Relaxed structures from a DFT study of S on O's site at the prismatic stacking fault on (11-20) in ZnO (P63mc)

They can include metastable forms and reference structures, such as a clean host or a free molecule. Learned potentials proposed many of the starting structures, and made any amorphous part.

A guest at one site (O119SZn120), relaxed in r2SCAN:
240
Lattice="10.4233 0 0 0 11.2085 0 -2.6058 0 24.4823" pbc="T T T"
Zn -0.006 0.94 0.685
O 3.232 0.94 0.677
Zn 5.208 0.94 0.694
O 8.442 0.94 0.691
O 0.623 4.682 0.682
Zn 2.6 4.686 0.674
O 5.836 4.682 0.687
Zn 7.813 4.681 0.686
Zn -0.005 6.548 0.689
O 3.231 6.55 0.687
Zn 5.208 6.547 0.694
O 8.441 6.547 0.693
O 0.624 10.283 0.689
Zn 2.602 10.284 0.687
O 5.836 10.282 0.694
Zn 7.813 10.282 0.692
O 0.623 1.884 2.295
Zn 2.599 1.891 2.276
O 5.838 1.884 2.303
Zn 7.814 1.883 2.301
O 8.44 3.75 2.305
Zn -0.007 3.751 2.298
O 3.231 3.754 2.29
Zn 5.209 3.75 2.305
O 0.624 7.486 2.303
Zn 2.601 7.492 2.297
O 5.836 7.486 2.307
Zn 7.813 7.485 2.307
Zn -0.004 9.352 2.307
O 3.231 9.356 2.306
Zn 5.208 9.353 2.313
O 8.442 9.352 2.31
Zn -0.008 0.949 3.908
Zn 5.214 0.948 3.919
O 3.238 0.952 3.88
O 8.44 0.95 3.918
O 0.622 4.688 3.911
Zn 2.599 4.706 3.891
O 5.836 4.69 3.917
Zn 7.813 4.688 3.92
Zn -0.005 6.555 3.921
O 3.231 6.569 3.918
Zn 5.209 6.557 3.928
O 8.441 6.554 3.925
O 0.624 10.292 3.922
Zn 2.602 10.3 3.916
O 5.839 10.289 3.927
Zn 7.817 10.29 3.925
O 0.631 1.886 5.522
Zn 2.608 1.909 5.465
O 5.83 1.887 5.534
Zn 7.805 1.889 5.531
Zn -0.007 3.752 5.529
O 3.23 3.775 5.505
Zn 5.209 3.757 5.537
O 8.44 3.753 5.538
O 0.624 7.492 5.535
Zn 2.602 7.53 5.52
O 5.84 7.494 5.542
Zn 7.816 7.494 5.541
Zn -0.001 9.358 5.541
O 3.235 9.389 5.541
Zn 5.211 9.36 5.549
O 8.445 9.36 5.544
Zn -0.016 0.916 7.108
O 8.445 0.936 7.128
O 3.242 0.975 7.079
O 0.624 4.696 7.134
O 5.84 4.69 7.147
Zn 7.811 4.701 7.148
Zn 2.597 4.789 7.072
O 3.244 6.632 7.141
Zn 5.226 0.952 7.166
Zn -0.008 6.562 7.153
Zn 5.217 6.556 7.161
O 8.443 6.566 7.159
O 0.645 10.276 7.161
Zn 2.623 10.31 7.172
O 5.829 10.283 7.175
Zn 7.805 10.287 7.161
Zn 2.5 2.048 8.519
O 0.555 1.884 8.729
O 5.957 1.889 8.734
O 3.249 3.865 8.661
Zn 7.93 1.892 8.772
Zn 5.219 3.721 8.766
Zn 0.006 3.783 8.773
O 8.464 3.782 8.766
O 0.646 7.469 8.779
Zn 2.625 7.498 8.804
O 5.851 7.48 8.787
Zn 7.828 7.486 8.798
Zn 0.026 9.339 8.786
O 3.243 9.379 8.803
Zn 5.221 9.351 8.812
O 8.473 9.35 8.764
Zn 0.078 0.974 10.391
Zn 5.525 1.004 10.398
O 8.51 0.982 10.394
O 0.684 4.608 10.381
Zn 2.663 4.594 10.364
O 5.866 4.6 10.372
Zn 7.834 4.639 10.376
Zn 0.037 6.566 10.377
O 3.27 6.591 10.385
Zn 5.237 6.564 10.376
O 8.487 6.597 10.386
O 0.664 10.21 10.398
O 5.917 10.213 10.4
Zn 7.888 10.215 10.384
Zn 2.631 10.265 10.413
S 3.283 1.374 10.502
Zn 0.037 4.618 12.248
Zn 5.234 4.616 12.245
O 8.487 4.593 12.242
O 5.881 6.576 12.246
O 0.563 0.924 12.329
O 5.989 0.943 12.315
Zn 7.953 0.925 12.301
O 3.265 4.605 12.251
Zn 2.629 6.549 12.252
O 0.658 6.586 12.251
Zn 7.851 6.558 12.256
Zn 0.02 10.166 12.266
O 3.259 10.162 12.3
O 8.486 10.157 12.253
Zn 5.238 10.251 12.265
Zn 2.499 0.831 12.551
Zn 5.236 1.847 13.848
Zn 2.634 3.702 13.84
O 5.843 3.726 13.85
Zn 7.818 3.72 13.836
Zn 5.225 7.453 13.84
Zn -0.004 1.883 13.917
O 8.459 1.861 13.908
O 0.653 3.732 13.855
Zn 0.004 7.448 13.854
O 3.25 7.411 13.869
O 8.453 7.44 13.865
O 0.644 9.312 13.882
Zn 2.618 9.261 13.896
O 5.838 9.326 13.864
Zn 7.81 9.304 13.854
O 3.261 1.838 13.992
O 0.635 0.915 15.512
O 5.836 0.919 15.496
Zn 7.806 0.903 15.5
O 3.236 4.635 15.48
O 8.448 4.645 15.468
Zn 0.001 4.659 15.474
Zn 5.21 4.658 15.471
O 0.629 6.522 15.481
Zn 2.605 6.493 15.488
O 5.84 6.524 15.474
Zn 7.814 6.507 15.48
O 3.233 10.236 15.499
O 8.442 10.248 15.472
Zn -0.006 10.262 15.483
Zn 5.211 10.263 15.482
Zn 2.609 0.89 15.584
Zn -0.007 1.858 17.117
Zn 5.217 1.86 17.106
O 8.443 1.852 17.105
O 0.626 3.722 17.09
Zn 2.605 3.719 17.099
O 5.842 3.727 17.089
Zn 7.819 3.72 17.087
O 3.233 7.446 17.094
Zn -0.003 7.458 17.092
Zn 5.211 7.457 17.087
O 8.443 7.454 17.088
O 0.624 9.324 17.099
Zn 2.6 9.308 17.115
O 5.838 9.324 17.097
Zn 7.815 9.32 17.093
O 3.242 1.859 17.156
O 0.625 0.919 18.726
O 5.839 0.92 18.722
Zn 7.814 0.919 18.72
O -1.979 4.66 18.703
Zn -0.002 4.662 18.705
O 3.233 4.66 18.713
Zn 5.21 4.661 18.704
O 0.626 6.528 18.711
Zn 2.604 6.524 18.715
O 5.837 6.528 18.709
Zn 7.814 6.526 18.708
O -1.981 10.261 18.708
Zn -0.005 10.261 18.712
O 3.232 10.258 18.72
Zn 5.21 10.263 18.71
Zn 2.601 0.914 18.752
O -1.981 1.864 20.329
Zn -0.005 1.866 20.332
O 3.234 1.866 20.349
Zn 5.21 1.864 20.331
O 0.626 3.73 20.323
Zn 2.604 3.73 20.329
O 5.837 3.731 20.324
Zn 7.814 3.731 20.321
O -1.981 7.466 20.321
Zn -0.004 7.466 20.322
O 3.232 7.464 20.327
Zn 5.209 7.466 20.322
O 0.625 9.331 20.33
Zn 2.602 9.328 20.338
O 5.836 9.332 20.33
Zn 7.813 9.332 20.326
O 0.625 0.929 21.943
O 5.837 0.93 21.947
Zn 7.813 0.93 21.943
O -1.981 4.671 21.935
Zn -0.004 4.672 21.933
O 3.231 4.671 21.941
Zn 5.208 4.67 21.937
O 0.625 6.537 21.941
Zn 2.603 6.536 21.945
O 5.836 6.537 21.943
Zn 7.813 6.537 21.94
O -1.982 10.273 21.939
Zn -0.005 10.273 21.94
O 3.231 10.272 21.947
Zn 5.208 10.273 21.942
Zn 2.602 0.929 21.958
Zn -0.006 1.876 23.549
O 0.625 3.74 23.55
O -1.982 1.874 23.553
O 3.232 1.875 23.563
Zn 5.208 1.873 23.557
Zn 2.603 3.74 23.558
O 5.836 3.74 23.557
Zn 7.812 3.74 23.552
O -1.982 7.477 23.553
Zn -0.005 7.478 23.551
O 3.231 7.476 23.557
Zn 5.208 7.476 23.555
O 0.625 9.343 23.558
Zn 2.602 9.342 23.564
O 5.836 9.343 23.561
Zn 7.813 9.343 23.558

A guest at one site (O119SZn120), relaxed in r2SCAN:
240
Lattice="10.4233 0 0 0 11.2085 0 -2.6058 0 24.4823" pbc="T T T"
Zn -0.003 0.936 0.681
O 3.233 0.935 0.676
Zn 5.21 0.936 0.689
O 8.444 0.935 0.684
O 0.624 4.677 0.675
Zn 2.601 4.679 0.656
O 5.839 4.676 0.683
Zn 7.814 4.676 0.68
Zn -0.005 6.543 0.681
O 3.232 6.543 0.672
Zn 5.209 6.541 0.687
O 8.442 6.542 0.687
O 0.625 10.278 0.685
Zn 2.602 10.28 0.677
O 5.838 10.279 0.69
Zn 7.814 10.278 0.688
O 0.625 1.871 2.297
Zn 2.603 1.87 2.291
O 5.84 1.868 2.306
Zn 7.816 1.869 2.301
Zn -0.008 3.735 2.283
O 3.239 3.73 2.253
Zn 5.214 3.734 2.296
O 8.44 3.737 2.294
O 0.623 7.476 2.297
Zn 2.601 7.485 2.28
O 5.838 7.477 2.301
Zn 7.814 7.476 2.303
Zn -0.004 9.343 2.299
O 3.232 9.347 2.291
Zn 5.21 9.344 2.306
O 8.443 9.342 2.303
Zn 2.603 4.675 3.843
Zn -0.001 0.935 3.913
O 3.233 0.945 3.906
Zn 5.208 0.937 3.924
O 8.445 0.937 3.917
O 0.627 4.67 3.896
O 5.834 4.668 3.913
Zn 7.807 4.671 3.909
Zn -0.008 6.534 3.909
O 3.232 6.538 3.885
Zn 5.211 6.536 3.914
O 8.44 6.537 3.919
O 0.624 10.276 3.916
Zn 2.602 10.294 3.899
O 5.84 10.279 3.92
Zn 7.816 10.279 3.918
O 0.644 1.856 5.534
Zn 2.626 1.869 5.542
Zn 7.799 1.864 5.533
Zn -0.008 3.71 5.494
O 3.236 3.744 5.452
Zn 5.218 3.742 5.548
O 8.448 3.722 5.51
O 0.626 7.47 5.522
Zn 2.602 7.503 5.477
O 5.835 7.465 5.532
Zn 7.809 7.476 5.534
Zn -0.01 9.335 5.526
O 3.244 9.347 5.495
Zn 5.219 9.335 5.536
O 8.439 9.343 5.534
O 5.823 1.864 5.551
Zn 2.514 4.786 6.943
Zn -0.006 0.893 7.119
O 3.239 0.858 7.117
O 8.451 0.923 7.131
O 0.558 4.678 7.113
O 5.939 4.673 7.123
Zn 7.91 4.687 7.133
Zn 5.219 6.503 7.144
O 3.239 6.598 7.097
Zn 2.606 10.21 7.133
Zn 5.217 0.916 7.172
Zn -0.011 6.563 7.151
O 8.447 6.575 7.162
O 0.629 10.239 7.154
O 5.839 10.25 7.163
Zn 7.811 10.271 7.157
Zn 2.536 1.613 8.788
O 0.576 1.799 8.775
O 5.945 1.804 8.779
Zn 7.918 1.848 8.787
Zn 0.072 3.718 8.786
S 3.269 3.732 8.78
Zn 5.519 3.723 8.801
O 8.491 3.743 8.777
Zn 2.63 7.439 8.776
O 5.837 7.439 8.771
O 0.652 7.453 8.774
Zn 7.81 7.481 8.796
Zn 0.01 9.32 8.789
O 3.244 9.315 8.764
Zn 5.218 9.312 8.788
O 8.458 9.347 8.774
O 3.281 0.848 10.385
Zn 0.023 0.921 10.403
Zn 5.25 0.931 10.355
O 8.486 0.965 10.404
O 0.572 4.643 10.424
O 5.984 4.649 10.426
Zn 7.954 4.662 10.396
Zn 0.024 6.624 10.404
Zn 5.232 6.571 10.39
O 8.485 6.648 10.409
Zn 2.638 10.115 10.416
O 0.663 10.164 10.406
O 5.879 10.172 10.394
Zn 7.847 10.215 10.389
O 3.259 6.693 10.453
Zn 2.523 4.759 10.571
O 5.861 0.978 12.24
Zn 2.647 0.913 12.254
O 0.676 0.967 12.259
Zn 7.831 0.952 12.264
Zn 0.013 4.689 12.318
Zn 5.26 4.664 12.264
O 8.48 4.658 12.294
O 0.68 6.637 12.271
O 5.86 6.635 12.268
Zn 7.823 6.605 12.27
Zn 2.654 6.689 12.326
Zn 0.023 10.216 12.275
O 3.269 10.157 12.283
Zn 5.239 10.219 12.26
O 8.478 10.202 12.262
O 3.287 4.712 12.355
Zn 0.013 1.877 13.832
O 3.24 1.857 13.839
Zn 5.219 1.878 13.83
O 8.458 1.862 13.85
O 0.645 3.745 13.875
Zn 2.621 3.729 13.875
O 5.847 3.745 13.862
Zn 7.822 3.728 13.855
Zn 0.001 7.491 13.874
O 3.258 7.502 13.946
Zn 5.229 7.498 13.878
O 8.454 7.473 13.88
Zn 7.827 9.339 13.866
O 0.634 9.355 13.889
Zn 2.607 9.353 13.907
O 5.856 9.364 13.881
Zn 2.603 0.948 15.476
Zn 7.815 0.938 15.474
O 0.628 0.956 15.471
O 5.84 0.959 15.467
Zn -0.003 4.678 15.49
O 3.237 4.661 15.503
Zn 5.211 4.681 15.48
O 8.447 4.662 15.481
O 0.627 6.542 15.488
Zn 2.602 6.52 15.517
O 5.845 6.544 15.491
Zn 7.819 6.526 15.488
Zn -0.006 10.303 15.495
O 3.239 10.298 15.508
Zn 5.213 10.302 15.489
O 8.445 10.282 15.486
Zn -0.003 1.877 17.091
O 3.234 1.873 17.094
Zn 5.211 1.879 17.089
O 8.444 1.871 17.089
O 0.627 3.741 17.1
Zn 2.603 3.736 17.114
O 5.839 3.744 17.095
Zn 7.815 3.736 17.097
Zn -0.001 7.484 17.098
O 3.234 7.48 17.114
Zn 5.21 7.483 17.099
O 8.445 7.477 17.096
O 0.628 9.349 17.096
Zn 2.606 9.345 17.108
O 5.839 9.35 17.095
Zn 7.815 9.342 17.096
O 0.627 0.939 18.704
Zn 2.604 0.938 18.709
O 5.838 0.941 18.704
Zn 7.815 0.937 18.705
O -1.98 4.677 18.709
Zn -0.004 4.68 18.71
O 3.234 4.678 18.721
Zn 5.211 4.679 18.709
O 0.627 6.544 18.711
Zn 2.603 6.542 18.724
O 5.839 6.545 18.714
Zn 7.815 6.543 18.71
O -1.979 10.28 18.71
Zn -0.003 10.283 18.711
O 3.234 10.282 18.72
Zn 5.21 10.283 18.712
O -1.98 1.873 20.32
Zn -0.003 1.874 20.319
O 3.232 1.873 20.324
Zn 5.209 1.874 20.321
O 0.627 3.738 20.319
Zn 2.603 3.738 20.33
O 5.838 3.74 20.323
Zn 7.814 3.739 20.321
O -1.98 7.48 20.324
Zn -0.004 7.481 20.323
O 3.233 7.481 20.334
Zn 5.21 7.48 20.327
O 0.627 9.345 20.323
Zn 2.604 9.346 20.332
O 5.838 9.346 20.326
Zn 7.815 9.345 20.324
O 0.627 0.938 21.932
Zn 2.604 0.938 21.94
O 5.838 0.938 21.936
Zn 7.814 0.938 21.935
O -1.981 4.677 21.934
Zn -0.004 4.677 21.928
O 3.233 4.677 21.941
Zn 5.209 4.676 21.936
O 0.626 6.541 21.934
Zn 2.603 6.541 21.944
O 5.838 6.542 21.941
Zn 7.814 6.542 21.937
O -1.98 10.281 21.938
Zn -0.003 10.282 21.936
O 3.233 10.282 21.944
Zn 5.209 10.281 21.94
Zn -0.002 1.872 23.547
O 0.628 3.736 23.535
O 5.837 3.738 23.55
Zn 7.813 3.738 23.545
Zn -0.004 7.481 23.544
O 0.627 9.344 23.547
O -1.98 1.873 23.55
O 3.232 1.872 23.555
Zn 5.209 1.872 23.552
Zn 2.604 3.738 23.553
O -1.981 7.479 23.551
O 3.232 7.479 23.556
Zn 5.208 7.478 23.555
Zn 2.604 9.345 23.557
O 5.837 9.344 23.554
Zn 7.813 9.345 23.552

A guest at one site (O119SZn120), relaxed in r2SCAN:
240
Lattice="10.4233 0 0 0 11.2085 0 -2.6058 0 24.4823" pbc="T T T"
Zn -0.003 0.934 0.701
O 3.235 0.934 0.715
Zn 5.211 0.936 0.699
O 8.444 0.935 0.698
O 0.627 4.676 0.698
Zn 2.604 4.678 0.708
O 5.839 4.675 0.699
Zn 7.815 4.675 0.696
Zn -0.003 6.541 0.695
O 3.234 6.542 0.702
Zn 5.211 6.541 0.695
O 8.444 6.541 0.694
O 0.628 10.278 0.695
Zn 2.605 10.278 0.702
O 5.839 10.278 0.695
Zn 7.816 10.277 0.694
O 0.628 1.873 2.311
Zn 2.604 1.873 2.324
O 5.839 1.872 2.314
Zn 7.815 1.872 2.311
Zn -0.002 3.738 2.31
O 3.234 3.738 2.318
Zn 5.211 3.737 2.312
O 8.444 3.738 2.309
O 0.628 7.476 2.308
Zn 2.605 7.477 2.315
O 5.839 7.476 2.311
Zn 7.816 7.476 2.308
Zn -0.002 9.341 2.309
O 3.234 9.342 2.315
Zn 5.211 9.342 2.31
O 8.445 9.342 2.309
Zn -0.002 0.931 3.919
O 3.235 0.934 3.932
Zn 5.211 0.932 3.926
O 8.445 0.934 3.923
O 0.628 4.674 3.922
Zn 2.605 4.676 3.931
O 5.839 4.672 3.927
Zn 7.816 4.674 3.924
Zn -0.002 6.538 3.919
O 3.234 6.541 3.927
Zn 5.211 6.538 3.924
O 8.445 6.54 3.922
O 0.628 10.275 3.923
Zn 2.605 10.278 3.93
O 5.839 10.274 3.926
Zn 7.816 10.277 3.924
O 0.63 1.869 5.528
Zn 2.606 1.874 5.544
O 5.84 1.867 5.54
Zn 7.815 1.873 5.535
Zn -0.001 3.733 5.533
O 3.235 3.74 5.544
Zn 5.211 3.732 5.541
O 8.445 3.738 5.538
O 0.629 7.472 5.532
Zn 2.606 7.478 5.542
O 5.84 7.47 5.54
Zn 7.816 7.477 5.537
Zn -0.001 9.336 5.536
O 3.234 9.343 5.545
Zn 5.211 9.336 5.54
O 8.446 9.342 5.539
Zn -0.003 0.922 7.13
Zn 5.21 0.922 7.148
O 8.447 0.939 7.147
O 0.63 4.663 7.144
Zn 7.815 4.679 7.148
Zn -0.001 6.524 7.137
Zn 5.21 6.524 7.148
O 8.447 6.541 7.149
O 0.631 10.27 7.148
Zn 7.815 10.285 7.149
O 3.237 0.941 7.155
Zn 2.604 4.681 7.154
O 5.841 4.661 7.157
O 3.236 6.544 7.154
Zn 2.606 10.287 7.155
O 5.841 10.267 7.155
O 0.645 1.863 8.734
O 0.646 7.469 8.739
Zn 2.62 1.877 8.783
O 5.851 1.858 8.762
Zn 7.824 1.876 8.77
Zn 0.009 3.725 8.767
O 3.247 3.745 8.767
Zn 5.221 3.725 8.783
O 8.456 3.742 8.763
Zn 2.62 7.485 8.777
O 5.851 7.461 8.76
Zn 7.824 7.479 8.769
Zn 0.009 9.329 8.768
Zn 5.22 9.328 8.778
O 8.458 9.343 8.758
O 3.247 9.352 8.769
Zn 0.026 0.937 10.305
O 8.481 0.974 10.349
O 0.665 4.629 10.342
Zn 0.025 6.591 10.335
O 3.273 0.985 10.369
Zn 5.24 0.953 10.353
Zn 2.634 4.645 10.362
O 5.875 4.611 10.374
Zn 7.844 4.638 10.359
O 3.275 6.603 10.369
Zn 5.242 6.574 10.362
O 8.478 6.602 10.365
O 0.664 10.195 10.368
Zn 2.632 10.24 10.372
O 5.877 10.199 10.375
Zn 7.848 10.222 10.365
O 0.677 1.023 12.151
O 5.877 0.978 12.219
Zn 7.836 0.951 12.212
O 3.263 4.616 12.233
Zn 5.229 4.644 12.24
O 8.485 4.617 12.226
Zn 0.03 4.689 12.203
O 0.674 6.624 12.194
Zn 2.642 6.581 12.239
O 5.871 6.603 12.233
Zn 7.837 6.574 12.232
Zn 5.222 10.237 12.241
O 8.504 10.214 12.232
Zn 2.649 0.983 12.251
O 3.253 10.22 12.25
Zn 0.055 10.252 12.25
Zn -0.079 2.01 13.611
O 3.344 1.88 13.813
Zn 5.316 1.891 13.822
O 8.389 1.886 13.806
Zn 2.625 3.713 13.828
O 0.647 3.819 13.802
Zn 7.818 3.773 13.834
Zn 0.011 7.423 13.816
O 8.459 7.442 13.843
Zn 5.217 7.472 13.835
O 0.646 9.282 13.818
O 5.859 9.334 13.823
Zn 7.825 9.308 13.797
O 5.853 3.781 13.851
O 3.244 7.452 13.853
Zn 2.625 9.331 13.855
Zn 2.899 0.923 15.473
O 5.884 0.944 15.47
Zn 7.889 0.925 15.473
S 0.644 0.955 15.464
O 3.219 4.647 15.47
Zn 0.019 4.653 15.479
Zn 5.193 4.688 15.473
O 8.463 4.662 15.47
O 0.627 6.531 15.466
Zn 2.603 6.518 15.47
O 5.841 6.55 15.467
Zn 7.817 6.527 15.47
Zn -0.084 10.042 15.472
O 3.339 10.219 15.468
O 8.379 10.212 15.466
Zn 5.313 10.259 15.471
O 3.336 1.886 17.128
Zn 5.311 1.884 17.112
O 8.376 1.89 17.137
Zn 2.614 3.718 17.101
O 5.843 3.775 17.09
Zn 7.81 3.777 17.097
Zn 0.002 7.409 17.112
O 8.447 7.446 17.094
O 3.231 7.456 17.085
Zn 5.206 7.466 17.09
O 0.634 9.269 17.121
Zn 2.615 9.334 17.07
O 5.846 9.327 17.116
Zn 7.814 9.311 17.123
O 0.632 3.808 17.151
Zn -0.087 1.992 17.311
Zn 2.614 0.948 18.702
O 5.844 0.922 18.74
O -1.979 4.677 18.731
O 3.23 4.67 18.72
Zn 5.203 4.676 18.719
Zn 2.615 6.541 18.715
O 5.834 6.543 18.716
Zn 7.808 6.541 18.724
O -1.958 10.27 18.713
Zn 0.024 10.281 18.702
O 3.218 10.277 18.697
Zn 5.194 10.273 18.713
O 0.633 0.948 18.802
Zn 7.811 0.915 18.753
Zn -0.003 4.708 18.776
O 0.639 6.552 18.752
O 3.23 1.87 20.338
Zn 5.203 1.871 20.34
Zn 2.606 3.738 20.337
O 5.836 3.737 20.332
Zn 7.811 3.736 20.34
O -1.98 7.48 20.334
O 3.236 7.482 20.331
Zn 5.212 7.481 20.332
Zn 2.604 9.348 20.324
O 5.841 9.346 20.33
Zn 7.819 9.347 20.332
O 0.629 9.357 20.339
O -1.977 1.872 20.352
Zn -0.001 1.877 20.409
O 0.628 3.741 20.365
Zn -0.002 7.497 20.35
Zn 5.209 4.676 21.948
Zn 2.605 6.545 21.944
O 5.838 6.542 21.946
Zn 7.815 6.543 21.949
O -1.979 10.28 21.95
O 3.235 10.276 21.944
Zn 5.212 10.277 21.946
O 0.635 0.931 21.998
Zn 2.61 0.935 21.955
O 5.836 0.937 21.955
Zn 7.811 0.935 21.964
O -1.98 4.677 21.953
Zn -0.003 4.686 21.972
O 3.233 4.678 21.951
O 0.628 6.548 21.957
Zn -0.001 10.279 21.957
O -1.98 1.876 23.573
Zn -0.003 1.878 23.595
O 3.234 1.875 23.569
Zn 5.209 1.874 23.569
O 0.628 3.742 23.578
Zn 2.605 3.741 23.565
O 5.838 3.74 23.563
Zn 7.814 3.741 23.567
O -1.979 7.477 23.563
Zn -0.001 7.479 23.573
O 3.233 7.477 23.563
Zn 5.21 7.476 23.561
O 0.628 9.342 23.571
Zn 2.605 9.344 23.56
O 5.839 9.342 23.562
Zn 7.816 9.343 23.564

A guest at one site (O119SZn120), relaxed in r2SCAN:
240
Lattice="10.4233 0 0 0 11.2085 0 -2.6058 0 24.4823" pbc="T T T"
Zn 2.604 4.676 0.607
Zn 0.001 0.938 0.68
O 3.234 0.946 0.674
Zn 5.209 0.939 0.69
O 8.447 0.937 0.683
O 0.628 4.672 0.662
O 5.836 4.67 0.678
Zn 7.809 4.67 0.675
Zn -0.006 6.536 0.673
O 3.234 6.539 0.65
Zn 5.212 6.538 0.679
O 8.441 6.536 0.682
O 0.625 10.279 0.679
Zn 2.603 10.295 0.664
O 5.841 10.281 0.684
Zn 7.817 10.279 0.682
O 3.238 3.744 2.214
Zn 2.602 7.503 2.242
O 0.647 1.86 2.3
Zn 2.629 1.868 2.312
O 5.823 1.868 2.317
Zn 7.8 1.862 2.3
Zn -0.007 3.714 2.261
Zn 5.219 3.747 2.313
O 8.449 3.719 2.275
O 0.627 7.475 2.284
O 5.836 7.469 2.296
Zn 7.809 7.473 2.295
Zn -0.01 9.339 2.288
O 3.245 9.347 2.26
Zn 5.22 9.339 2.299
O 8.439 9.34 2.297
Zn 2.518 4.784 3.707
Zn -0.004 0.901 3.888
O 3.238 0.852 3.89
Zn 5.219 0.924 3.943
O 8.451 0.914 3.897
O 0.558 4.687 3.879
O 5.941 4.684 3.886
Zn 7.916 4.679 3.904
Zn 5.219 6.516 3.914
Zn -0.007 6.575 3.917
O 3.237 6.6 3.866
O 8.448 6.57 3.923
O 0.629 10.244 3.918
Zn 2.607 10.2 3.901
O 5.837 10.255 3.928
Zn 7.812 10.26 3.923
Zn 2.522 1.617 5.545
O 0.561 1.804 5.546
O 5.941 1.811 5.547
Zn 7.917 1.839 5.546
Zn 0.07 3.727 5.547
S 3.252 3.738 5.55
Zn 5.509 3.727 5.547
O 8.486 3.735 5.547
Zn 2.627 7.437 5.546
O 5.822 7.445 5.547
O 0.645 7.461 5.546
Zn 7.799 7.476 5.546
Zn 0.001 9.327 5.545
O 3.232 9.317 5.545
Zn 5.21 9.32 5.546
O 8.446 9.341 5.546
Zn 5.22 0.913 7.145
Zn -0.005 0.889 7.197
O 3.241 0.854 7.198
O 8.452 0.919 7.194
O 0.558 4.682 7.215
O 5.944 4.679 7.207
Zn 7.916 4.689 7.184
Zn 5.218 6.508 7.175
Zn -0.008 6.567 7.169
O 3.239 6.609 7.226
O 8.45 6.578 7.169
O 0.63 10.235 7.174
Zn 2.606 10.205 7.184
O 5.839 10.246 7.165
Zn 7.811 10.268 7.165
Zn 2.514 4.799 7.385
O 0.659 1.85 8.782
Zn 2.639 1.874 8.782
O 5.836 1.859 8.769
Zn 7.81 1.869 8.799
Zn 0.001 3.702 8.839
Zn 5.231 3.738 8.789
O 8.46 3.727 8.812
O 0.64 7.464 8.802
O 5.848 7.459 8.794
Zn 7.82 7.481 8.808
Zn 0 9.327 8.814
Zn 5.231 9.33 8.805
O 8.452 9.348 8.791
O 3.258 9.355 8.825
O 3.251 3.75 8.869
Zn 2.613 7.51 8.863
Zn 0.031 0.973 10.387
O 3.269 1.011 10.401
Zn 5.237 0.977 10.381
O 8.484 0.999 10.393
O 0.666 4.601 10.417
O 5.869 4.606 10.405
Zn 7.835 4.632 10.397
Zn 0.026 6.56 10.394
O 3.268 6.59 10.426
Zn 5.237 6.568 10.393
O 8.48 6.591 10.393
O 0.662 10.221 10.396
O 5.878 10.227 10.393
Zn 7.847 10.249 10.387
Zn 2.632 10.267 10.4
Zn 2.636 4.615 10.467
O 0.665 1.002 12.256
Zn 2.635 0.985 12.269
O 5.876 1.007 12.252
Zn 7.845 0.975 12.261
Zn 0.02 4.642 12.281
O 3.279 4.629 12.311
Zn 5.248 4.644 12.277
O 8.477 4.615 12.265
O 0.661 6.6 12.263
Zn 2.631 6.586 12.288
O 5.879 6.604 12.261
Zn 7.847 6.577 12.264
O 3.271 10.232 12.267
O 8.481 10.222 12.256
Zn 0.027 10.25 12.265
Zn 5.241 10.254 12.262
Zn 0.008 1.881 13.849
Zn 5.222 1.883 13.848
Zn 5.223 7.492 13.849
Zn 7.826 9.338 13.846
O 3.247 1.866 13.873
O 8.457 1.863 13.863
O 0.638 3.746 13.874
Zn 2.612 3.728 13.881
O 5.854 3.748 13.875
Zn 7.827 3.729 13.856
Zn 0.007 7.492 13.851
O 3.248 7.481 13.878
O 8.456 7.472 13.862
Zn 2.616 9.346 13.854
O 0.64 9.357 13.862
O 5.852 9.359 13.861
O 0.63 0.945 15.473
Zn 2.604 0.928 15.484
O 5.841 0.947 15.473
Zn 7.815 0.927 15.476
Zn -0.003 4.691 15.481
O 3.237 4.675 15.493
Zn 5.211 4.69 15.483
O 8.447 4.672 15.476
Zn 2.605 6.537 15.485
Zn 7.815 6.534 15.475
O 0.63 6.553 15.472
O 5.841 6.554 15.474
Zn -0.002 10.292 15.476
O 3.236 10.276 15.48
Zn 5.211 10.292 15.477
O 8.447 10.273 15.472
Zn -0.001 1.877 17.086
O 3.234 1.872 17.092
Zn 5.211 1.878 17.088
O 8.445 1.871 17.086
O 0.628 3.742 17.084
Zn 2.605 3.737 17.1
O 5.84 3.743 17.09
Zn 7.815 3.737 17.087
Zn -0.002 7.484 17.085
O 3.235 7.479 17.094
Zn 5.211 7.484 17.089
O 8.445 7.477 17.085
O 0.628 9.349 17.085
Zn 2.605 9.343 17.092
O 5.84 9.349 17.087
Zn 7.816 9.342 17.086
O 0.628 0.939 18.699
Zn 2.605 0.937 18.707
O 5.839 0.94 18.703
Zn 7.816 0.937 18.701
O -1.979 4.677 18.699
Zn -0.003 4.68 18.694
O 3.235 4.678 18.709
Zn 5.211 4.679 18.704
O 0.628 6.544 18.697
Zn 2.605 6.542 18.707
O 5.839 6.545 18.703
Zn 7.815 6.542 18.7
O -1.979 10.28 18.701
Zn -0.002 10.283 18.699
O 3.234 10.281 18.706
Zn 5.21 10.282 18.703
O -1.978 1.873 20.316
Zn -0.001 1.873 20.314
O 3.233 1.873 20.322
Zn 5.21 1.873 20.319
O 0.629 3.738 20.3
Zn 2.605 3.739 20.32
O 5.839 3.739 20.316
Zn 7.814 3.738 20.311
O -1.979 7.48 20.314
Zn -0.003 7.482 20.308
O 3.233 7.48 20.319
Zn 5.21 7.48 20.318
O 0.628 9.346 20.311
Zn 2.605 9.345 20.32
O 5.838 9.345 20.318
Zn 7.815 9.345 20.315
O 0.628 0.936 21.925
Zn 2.605 0.937 21.937
O 5.839 0.936 21.933
Zn 7.816 0.936 21.93
O -1.98 4.678 21.923
Zn -0.004 4.681 21.904
O 3.234 4.678 21.931
Zn 5.21 4.677 21.928
O 0.628 6.544 21.919
Zn 2.605 6.543 21.933
O 5.838 6.543 21.932
Zn 7.814 6.544 21.927
O -1.979 10.279 21.931
Zn -0.002 10.281 21.923
O 3.233 10.279 21.935
Zn 5.21 10.279 21.934
O -1.98 1.872 23.545
Zn -0.001 1.871 23.54
Zn 5.212 1.87 23.549
O 0.634 3.731 23.5
Zn 2.61 3.736 23.544
O 5.836 3.737 23.541
Zn 7.811 3.736 23.531
O -1.981 7.477 23.543
Zn -0.004 7.486 23.527
O 3.233 7.479 23.548
Zn 5.209 7.476 23.549
O 0.627 9.349 23.538
O 5.838 9.342 23.549
Zn 7.815 9.344 23.545
O 3.235 1.869 23.554
Zn 2.605 9.346 23.552
